Relaxed structures: amorphous Si53Y34Ca7Sr6 oxynitride with 17% N

A learned potential made each cell by melting and quenching, and DFT then relaxed it at 0 K.

A cell of the glass, with its volume free (Ca3N11O50Si21Sr2Y13), relaxed in r2SCAN+rVV10:
100
Lattice="11.0016 0 0 0 11.0016 0 0 0 11.0016" pbc="T T T"
Si 10.636 6.484 0.054
O 1.964 10.399 0.081
O 1.7 3.438 0.224
Y 6.748 4.135 0.206
O 4.126 4.375 0.193
O 5.439 0.561 0.284
Si 9.607 9.003 0.363
Y 10.542 2.923 0.513
Si 0.552 0.103 0.614
O 8.195 9.938 0.687
N 9.292 7.362 0.767
O 6.594 6.412 0.89
N 10.99 5.329 1.221
O 3.067 6.696 1.258
O 4.362 9.116 1.317
N 10.764 9.768 1.334
Y 1.887 8.582 1.393
O 0.755 1.288 1.696
Si 8.002 6.582 1.705
Si 5.622 1.193 1.758
O 9.071 1.356 1.756
O 6.103 2.713 1.847
Y 2.113 4.883 1.938
Si 8.387 10.923 2.025
N 8.367 4.917 2.088
O 6.792 0.209 2.402
N 4.209 0.7 2.596
Si 9.993 4.995 2.602
Si 4.156 9.96 2.681
Sr 5.122 7.01 2.882
O 10.775 3.563 2.976
O 7.732 7.501 3.041
O 3.028 3.262 3.154
O 2.66 9.564 3.195
O 8.87 10.328 3.484
Y 10.596 1.324 3.577
Si 3.216 1.651 3.593
Ca 7.167 3.586 3.72
O 1.835 6.092 3.825
O 5.16 9.387 3.819
O 10.025 5.93 3.959
O 1.833 1.024 4.088
O 5.075 4.741 4.126
Y 9.361 8.001 4.518
Si 3.83 3.847 4.581
O 0.596 8.359 4.582
Y 6.835 10.45 4.609
O 6.742 1.713 4.908
N 4.069 2.151 4.993
O 9.387 2.643 5.074
Si 1.496 7.061 5.069
Y 1.889 10.07 5.172
Ca 0.316 4.507 5.282
O 10.932 0.116 5.478
O 2.689 4.319 5.624
O 2.918 7.779 5.638
O 7.578 8.792 5.75
Si 5.457 1.79 5.89
O 5.574 0.178 6.397
O 0.765 6.454 6.368
Si 9.253 2.707 6.672
O 3.1 10.623 6.923
Si 0.083 0.542 7.029
O 9.452 7.891 7.034
N 5.207 2.874 7.122
Si 3.692 7.589 7.088
O 4.861 8.73 7.059
O 10.198 3.918 7.191
O 7.827 3.134 7.342
O 4.581 6.209 7.254
Si 7.9 8.368 7.311
O 9.632 1.254 7.392
O 1.257 1.612 7.417
Y 2.964 3.085 7.392
Si 4.619 10.299 7.417
O 7.222 6.873 7.681
O 0.507 10.176 7.802
Si 6.388 3.181 8.254
O 2.612 7.755 8.301
Y 0.212 7.934 8.347
Si 5.845 6.246 8.352
O 7.452 9.427 8.419
Y 8.804 5.002 8.535
N 6.418 4.763 8.906
N 4.684 10.674 9.032
Y 2.237 0.144 9.053
O 2.701 4.484 9.054
Sr 8.575 0.362 9.426
N 6.45 2.084 9.525
O 10.301 6.141 9.489
O 5.218 7.17 9.538
N 3.526 2.004 9.644
Si 5.042 1.172 9.781
O 9.898 9.113 9.79
Y 3.239 6.388 10.095
O 10.936 0.926 10.315
Si 3.06 3.466 10.345
O 8.826 3.732 10.292
Ca 5.896 9.131 10.494
O 1.006 7.378 10.675

A cell of the glass, with its volume free (Ca2N10O51Si20Sr3Y14), relaxed in r2SCAN+rVV10:
100
Lattice="11.0789 0 0 0 11.0789 0 0 0 11.0789" pbc="T T T"
O 1.242 0.848 0.229
Si 7.75 5.596 0.155
O 2.031 8.578 0.246
O 9.182 6.334 0.407
N 6.294 6.434 0.536
Si 6.835 2.764 0.56
O 7.666 1.311 0.677
Si 3.569 8.543 0.697
N 7.884 4.035 0.799
O 6.919 9.296 0.774
Y 0.035 7.625 1.09
O 10.162 1.936 1.438
Si 3.961 3.009 1.354
Y 5.624 10.968 1.414
O 5.555 2.371 1.496
Si 5 6.042 1.591
O 3.823 7.175 1.624
O 4.267 4.621 1.651
O 3.769 9.736 1.865
Si 8.755 1.188 1.963
O 0.495 9.606 2.028
O 8.959 10.715 2.08
Y 1.98 0.203 2.285
Y 9.584 4.058 2.547
O 0.185 5.561 2.52
N 3.151 2.179 2.554
O 8.379 2.212 3.122
O 5.612 6.235 3.091
O 6.481 0.011 3.387
O 10.183 7.666 3.416
Y 10.184 9.895 3.618
O 0.4 0.802 3.754
O 8.121 5.294 3.799
Si 0.299 6.558 3.816
Ca 3.825 8.146 3.853
Si 6.5 5.238 4.028
O 1.731 7.25 3.974
O 5.965 3.752 4.18
Y 3.897 2.921 4.538
O 8.004 9.082 4.517
O 10.448 3.279 4.613
Si 6.888 10.258 4.677
Si 0.273 1.954 4.877
O 2.922 9.929 4.977
Y 8.68 7.098 5.162
O 10.777 6.055 5.252
O 5.48 9.659 5.273
O 6.378 6.222 5.356
O 1.704 2.525 5.46
Sr 7.903 2.713 5.461
O 4.16 1.059 5.602
O 7.516 0.208 5.826
O 10.742 9.645 5.8
Si 4.165 10.506 5.861
O 4.161 4.776 5.989
O 3.961 7.419 6.1
O 10.576 1.208 6.158
Sr 1.583 8.297 6.241
Si 4.965 6.162 6.285
Y 0.494 4.482 6.762
Si 10.641 10.818 6.903
O 8.42 6.752 7.335
Y 2.53 1.427 7.367
O 7.337 4.251 7.367
Si 7.836 0.219 7.46
N 4.054 10.282 7.564
O 8.277 1.749 7.685
O 9.265 10.463 7.74
N 5.661 6.352 7.834
O 0.732 6.495 7.79
Si 7.227 5.765 7.915
O 0.858 10.911 7.89
O 1.948 3.409 8.049
O 10.079 4.561 8.221
N 4.538 1.77 8.325
Y 4.315 8.111 8.428
Sr 4.431 4.252 8.456
N 6.744 10.676 8.524
Si 5.11 0.113 8.636
O 2.018 8.429 8.748
Y 8.665 3.259 9.089
Si 1.674 6.861 9.089
O 3.077 6.105 9.153
Y 9.762 6.684 9.183
O 7.773 5.419 9.535
O 7.456 8.008 9.753
Si 4.637 1.933 10.024
Y 0.899 10.027 9.993
O 6.222 2.806 10.123
Ca 1.563 4.058 10.145
O 10.29 8.671 10.243
Y 8.368 9.997 10.225
O 10.047 0.351 10.298
O 10.732 2.901 10.256
O 0.722 6.35 10.334
N 4.829 0.294 10.387
N 4.728 8.467 10.574
N 3.569 2.982 10.787
Si 6.328 8.06 10.927
Si 10.849 1.523 11.061

A cell of the glass, with its volume free (Ca3N10O50Si21Sr2Y12), relaxed in r2SCAN+rVV10:
98
Lattice="10.9522 0 0 0 10.9522 0 0 0 10.9522" pbc="T T T"
Ca 7.302 3.875 0.381
O 5.949 7.545 0.539
Y 1.644 7.469 0.59
Y 6.652 10.189 0.891
O 1.753 2.018 1.038
O 9.156 0.457 1.095
Sr 10.767 4.054 1.079
Y 8.647 7.447 1.13
O 3.61 6.686 1.254
Ca 0.411 0.128 1.358
O 4.357 9.722 1.41
O 5.791 5.052 1.546
O 3.577 3.685 1.811
O 8.627 3.672 2.045
O 10.776 7.162 1.982
O 7.955 9.14 2.207
Si 2.791 2.335 2.284
Si 4.939 4.159 2.542
O 1.493 9.09 2.452
N 3.9 1.155 2.687
Y 5.481 7.047 2.665
O 6.507 0.308 2.824
O 7.751 6.476 2.874
O 5.845 2.936 3.107
Si 0.572 7.93 3.238
Si 5.425 1.372 3.399
Y 3.161 10.155 3.447
Y 8.7 10.87 3.418
O 0.009 0.87 3.47
O 1.879 2.771 3.55
Si 8.803 3.415 3.611
O 10.494 3.541 3.712
O 4.561 5.126 3.826
O 10.4 8.893 4.007
O 8.393 1.931 4.113
O 3.953 8.211 4.077
Si 0.466 2.259 4.211
N 1.45 6.873 4.189
Si 7.837 6.021 4.446
N 8.243 4.451 4.802
O 5.507 1.157 5.031
Si 2.832 7.376 5.016
N 6.352 6.604 5.068
O 9.092 6.884 5.173
O 8.195 9.415 5.192
O 2.706 0.429 5.267
Si 9.475 8.448 5.291
Si 5.045 5.537 5.392
Sr 0.118 5.203 5.706
N 0.613 2.365 5.912
Ca 7.181 2.599 5.901
N 3.776 6.429 6.07
O 2.152 8.536 6.093
Y 6.275 8.566 6.218
Si 1.612 1.06 6.292
O 5.422 4.228 6.295
O 10.455 8.433 6.603
O 0.56 10.758 6.563
Si 0.888 9.219 6.843
Y 4.458 0.632 6.861
O 8.83 1.179 6.944
O 4.508 9.476 6.956
O 2.489 1.299 7.663
O 7.876 9.546 7.788
O 1.527 6.077 7.894
Si 7.972 0.257 7.969
N 6.444 0.958 8.037
Y 3.457 7.678 7.993
Y 10.353 2.128 8.281
O 6.183 7.72 8.261
O 10.121 4.888 8.439
O 1.463 9.189 8.391
Y 5.337 4.446 8.465
O 8.653 7.047 8.55
O 7.466 4.566 8.851
Si 7.596 8.274 8.865
Si 0.791 5.162 8.975
O 1.186 3.567 9.064
Si 8.744 5.531 9.15
O 8.908 0.413 9.324
N 4.676 2.538 9.415
O 0.554 0.668 9.456
Si 5.821 1.312 9.602
O 4.418 5.991 9.627
Si 1.146 10.148 9.69
Y 2.552 2.059 9.814
O 5.074 10.746 10.074
N 3.551 8.332 10.192
O 7.863 8.82 10.344
O 9.492 2.625 10.388
O 0.838 5.765 10.477
O 2.547 10.716 10.453
Si 8.64 1.268 10.734
O 8.88 5.598 10.766
O 0.437 9.238 10.79
Si 3.91 9.842 10.808
N 6.966 1.455 10.852
Si 4.514 7.054 10.872

A cell of the glass, with its volume free (Ca3N10O51Si20Sr2Y14), relaxed in r2SCAN+rVV10:
100
Lattice="11.0588 0 0 0 11.0588 0 0 0 11.0588" pbc="T T T"
O 8.066 1.361 0.08
Si 0.344 7.024 0.141
O 7.676 7.938 0.242
O 0.601 8.622 0.18
Si 4.79 3.523 0.251
O 1.71 6.172 0.272
O 1.638 0.461 0.398
O 4.701 8.572 0.55
Y 9.305 3.157 0.751
Y 2.594 9.31 0.825
O 5.138 2.172 1.165
Y 5.868 6.8 1.178
Si 5.218 0.492 1.262
O 10.28 6.661 1.271
Si 8.217 0.449 1.415
O 9.153 10.185 1.417
O 4.964 4.651 1.464
Y 2.34 4.583 1.805
N 3.733 11.058 1.837
Si 2.336 0.937 1.858
O 10.985 4.303 2.038
N 6.622 0.055 2.134
O 2.544 2.505 2.055
Y 8.744 8.206 2.31
N 9.1 1.503 2.451
Si 10.705 5.763 2.636
O 7.066 7.002 2.858
O 2.402 8.676 2.945
O 1.331 0.542 3.072
O 7.811 3.774 3.117
O 1.139 6.392 3.075
O 10.8 8.765 3.241
Y 5.308 3.333 3.38
Y 10.381 10.928 3.56
Si 8.387 2.366 3.699
O 9.659 6.307 3.667
Si 1.104 8.016 3.661
O 3.229 4.328 3.791
Si 6.756 11.003 3.878
O 8.128 10.105 4.101
O 7.014 1.591 4.236
O 4.228 6.982 4.34
Ca 2.12 2.324 4.444
Ca 7.929 5.574 4.658
O 0.682 4.117 4.906
O 5.838 4.757 4.869
Y 3.7 9.073 4.895
N 5.468 10.58 4.873
O 4.357 2.138 4.98
N 9.52 2.336 4.983
Si 5.22 6.194 5.327
N 1.464 7.885 5.285
Y 2.282 5.611 5.36
Si 10.47 3.566 5.721
Si 4.657 0.717 5.802
O 3.086 0.118 5.908
N 10.719 10.867 5.866
O 6.46 7.046 5.963
Si 9.852 1.187 6.314
O 9.513 4.728 6.315
Sr 8.36 9.392 6.455
O 4.239 5.711 6.589
Si 0.757 7.748 6.822
N 0.043 2.376 6.896
Ca 4.862 3.463 6.916
O 4.113 8.6 7.069
O 8.55 0.811 7.16
O 5.264 1.215 7.218
O 10.204 7.859 7.175
Y 1.383 0.045 7.286
O 1.175 6.223 7.286
O 2.453 3.737 7.416
N 1.47 8.881 7.895
Si 1.088 3.065 8.046
O 6.549 4.679 7.982
Y 5.58 6.88 8.058
Y 9.623 5.659 8.279
Si 3.102 8.625 8.372
O 7.883 7.176 8.651
O 0.324 4.215 8.895
Sr 7.061 0.966 8.976
O 1.699 1.855 9.013
O 3.467 7.125 9.012
Y 2.225 5.397 9.189
O 8.494 9.63 9.247
O 0.127 0.024 9.315
O 6.055 8.827 9.337
Y 10.614 9.056 9.265
Si 6.807 4.626 9.576
N 3.417 9.76 9.587
O 10.772 6.806 9.742
Si 7.626 8.36 9.743
O 8.371 4.447 10
O 5.939 3.326 10.149
Si 0.777 1.171 10.24
O 5.995 5.9 10.189
Si 4.905 9.546 10.284
O 3.346 3.916 10.698
O 5.546 10.984 10.778
O 10.925 2.276 10.893

A cell of the glass, with its volume free (Ca3N11O51Si21Sr3Y13), relaxed in r2SCAN+rVV10:
102
Lattice="11.1235 0 0 0 11.1235 0 0 0 11.1235" pbc="T T T"
Ca 1.582 7.306 0.105
O 2.365 1.377 0.234
Y 2.884 3.942 0.277
N 3.768 8.285 0.403
O 6.136 9.593 0.728
O 4.997 3.363 0.888
O 0.902 3.597 1.235
Si 4.631 9.299 1.39
Si 0.009 9.721 1.391
O 10.536 1.488 1.476
Si 2.503 0.522 1.579
O 2.394 5.756 1.604
Y 8.529 0.426 1.712
N 4.02 10.932 1.735
O 0.485 8.211 1.837
O 1.368 10.542 1.875
O 6.546 1.378 1.999
O 8.856 6.605 2.005
Si 0.303 2.567 2.271
O 6.179 5.998 2.403
O 9.873 9.987 2.363
Y 6.233 3.481 2.715
O 1.912 1.663 2.789
Ca 0.487 5.459 2.882
Y 3.986 6.277 2.942
O 4.778 8.655 2.933
Si 7.69 6.08 3.037
Y 5.459 0.211 3.597
N 10.857 3.257 3.638
O 4.225 4.255 3.604
Sr 2.399 9.243 3.649
O 7.455 10.192 3.561
O 7.944 4.596 3.658
Ca 9.705 8.286 3.76
O 9.009 1.107 4.021
O 2.137 6.883 4.305
O 7.787 7.126 4.331
Si 1.886 1.518 4.513
N 5.501 2.142 4.464
O 3.03 0.331 4.708
Si 10.21 2.149 4.738
Si 8.271 10.953 4.755
Si 4.305 3.244 4.88
O 10.765 6.451 4.962
Y 5.982 8.206 5.013
O 2.686 2.803 5.118
O 0.589 8.872 5.147
N 0.415 1.095 5.158
O 4.864 6.434 5.398
Si 0.968 7.287 5.382
O 4.513 9.749 5.554
O 9.257 10.001 5.616
O 7.067 0.128 5.817
N 9.356 2.785 6.029
Sr 8.815 5.357 6.061
Si 3.641 10.913 6.268
N 4.856 3.777 6.379
Y 6.383 2.042 6.732
Si 4.805 5.416 6.699
Y 0.186 10.511 6.681
O 4.489 0.944 6.999
O 1.431 7.299 6.957
O 6.72 8.184 7.077
O 2.296 10.618 7.09
O 3.265 5.502 7.384
Si 10.078 2.89 7.511
Y 7.893 9.998 7.611
Sr 2.764 2.734 7.74
O 0.03 4.221 7.656
N 5.97 5.67 7.881
Si 2.401 6.666 8.078
O 8.211 0.943 8.166
O 10.909 1.653 8.212
O 8.784 3.653 8.327
Si 6.767 7.067 8.309
O 9.992 9.714 8.381
O 8.332 6.816 8.603
O 3.317 7.705 8.929
O 6.27 10.236 9.14
Si 0.426 4.668 9.212
O 1.418 5.979 9.199
O 6.543 2.334 9.436
Si 7.878 1.44 9.646
O 4.065 2.89 9.702
O 1.371 3.44 9.714
Y 5.645 4.373 9.801
Si 8.957 3.961 9.942
N 6.063 7.666 9.856
Si 10.027 9.271 9.945
N 10.269 4.926 10.248
Si 4.368 7.381 10.23
O 10.609 7.804 10.266
Si 6.679 9.248 10.326
O 9.106 2.351 10.388
O 8.351 9.018 10.383
Y 0.237 1.542 10.467
O 4.09 5.784 10.478
O 7.693 4.653 10.67
Y 8.82 6.676 10.831
O 7.573 0.454 10.866
N 10.803 10.373 10.953
Y 5.231 1.384 11.119

A cell of the glass, with its volume free (Ca2N10O52Si21Sr2Y14), relaxed in r2SCAN+rVV10:
101
Lattice="10.9352 0 0 0 10.9352 0 0 0 10.9352" pbc="T T T"
Si 0.781 1.885 0.1
Sr 3.656 4.847 0.082
O 9.08 9.406 0.217
O 7.109 7.714 0.44
O 8.679 3.943 0.528
Si 8.723 7.794 0.503
Si 2.839 10.397 0.469
O 0.871 3.43 0.619
N 3.606 7.361 0.636
O 7.119 1.149 0.788
O 4.421 10.634 0.767
O 10.864 1.169 1.299
Sr 1.155 7.594 1.513
Y 8.878 0.267 1.676
O 1.949 9.925 1.729
Y 5.3 1.424 1.837
O 6.499 3.679 1.95
Si 8.097 3.956 2.023
O 9.466 7.42 1.962
O 5.042 5.858 2.148
Si 4.343 7.335 2.109
O 5.42 8.444 2.521
N 4.063 3.364 2.574
O 0.024 5.326 2.601
Y 0.116 3.107 2.654
O 8.837 2.781 2.85
Si 5.317 4.436 2.859
O 8.278 5.333 2.899
O 7.524 10.027 2.916
Si 9.684 6.207 3.057
O 1.866 2.013 3.342
O 3.157 7.379 3.303
Si 6.189 9.358 3.602
O 5.098 10.708 3.672
Y 1.164 10.763 3.66
O 10.918 8.878 3.801
O 9.765 0.508 3.901
Si 3.075 2.976 3.872
O 6.459 1.815 4.24
O 5.811 4.778 4.354
O 2.601 4.294 4.742
N 9.814 6.596 4.704
Si 5.193 0.997 4.789
O 3.898 1.972 4.891
Si 2.874 7.919 4.863
O 2.532 9.502 4.934
Y 8.512 2.138 5.02
O 10.829 3.002 5.007
N 6.755 8.631 5.007
Y 8.758 9.75 4.952
Ca 7.528 6.19 5.145
Si 10.923 7.843 5.073
N 1.486 7.151 5.498
O 4.161 7.48 5.795
O 1.08 0.58 5.853
Y 0.69 5.051 5.853
Y 4.435 5.324 5.924
O 8.39 4.109 6.006
O 5.164 0.268 6.195
Si 0.454 2.002 6.179
O 10.325 8.8 6.303
O 7.925 0.361 6.398
O 1.489 2.98 6.981
O 10.081 1.887 7.145
O 6.421 5.33 7.13
Y 5.745 8.781 7.06
Y 1.533 9.672 7.19
Si 7.505 4.097 7.358
O 3.659 4.297 7.496
O 6.863 2.551 7.603
O 3.671 9.826 7.62
Si 4.526 0.261 7.719
Si 7.319 0.86 7.868
Si 2.821 3.049 7.907
O 0.663 5.468 8.032
O 7.617 8.131 7.97
N 3.569 1.542 8.24
N 5.989 0.011 8.515
O 10.877 10.66 8.465
Si 10.028 1.095 8.623
O 0.72 8.068 8.565
O 8.332 4.378 8.735
Y 9.556 8.744 8.759
O 2.981 6.895 8.94
Si 1.35 6.638 8.968
N 8.454 0.922 9.1
O 5.188 8.117 9.359
O 2.505 3.259 9.52
Y 6.983 6.459 9.478
O 10.837 2.102 9.653
Si 3.388 1.886 9.94
Y 10.265 4.788 10.045
Si 3.702 7.96 10.011
O 5.903 4.738 10.14
N 9.273 6.855 10.138
O 2.77 9.347 10.121
Y 6.963 2.906 10.168
O 1.09 6.097 10.48
Ca 6.373 9.825 10.626
O 4.729 2.291 10.717
N 2.248 1 10.828
